Relaxed structures from a DFT study of the gas-phase abstraction Ru(chd)(CO)3 + OH → Ru(cyclo[CH2CHCHCHCHCH])(CO)3 + H2O; chd: 1,3-cyclohexadiene

They can include metastable forms and fragments. Learned potentials proposed many of the starting structures.

The reactants' complex (9 C, 9 H, 4 O and 1 Ru atoms, doublet), relaxed in ωB97X-D3(BJ):
23
pbc="F F F"
Ru -0.557 -0.093 1.635
C 0.598 -1.058 -0.253
H 0.843 -1.965 0.305
C -0.247 -1.152 -1.464
H -0.968 -1.971 -1.538
C -0.106 -0.263 -2.457
H -0.709 -0.356 -3.367
C 0.928 0.836 -2.389
H 1.851 0.463 -2.875
H 0.605 1.704 -2.984
C 1.235 1.277 -0.95
H 2.2 1.806 -0.915
H 0.487 2.014 -0.618
C 1.29 0.102 0.013
H 2.038 0.095 0.811
C -1.632 1.013 0.521
O -2.256 1.688 -0.161
C -1.822 -1.543 1.562
O -2.612 -2.366 1.564
C -1.195 0.77 3.21
O -1.63 1.209 4.172
O 0.909 -1.026 2.62
H 0.751 -1.184 3.556

The reactants' complex (9 C, 9 H, 4 O and 1 Ru atoms, doublet), relaxed in ωB97X-V:
23
pbc="F F F"
Ru -0.545 -0.085 1.616
C 0.542 -1.046 -0.229
H 0.821 -1.961 0.304
C -0.268 -1.15 -1.466
H -0.989 -1.97 -1.556
C -0.086 -0.278 -2.469
H -0.657 -0.385 -3.399
C 0.952 0.817 -2.383
H 1.893 0.431 -2.823
H 0.658 1.675 -3.009
C 1.198 1.288 -0.94
H 2.16 1.824 -0.878
H 0.433 2.03 -0.657
C 1.228 0.125 0.044
H 2.001 0.104 0.82
C -1.64 1.034 0.529
O -2.277 1.716 -0.133
C -1.811 -1.538 1.558
O -2.582 -2.378 1.542
C -1.159 0.766 3.222
O -1.566 1.202 4.197
O 0.925 -1.025 2.588
H 0.769 -1.196 3.522
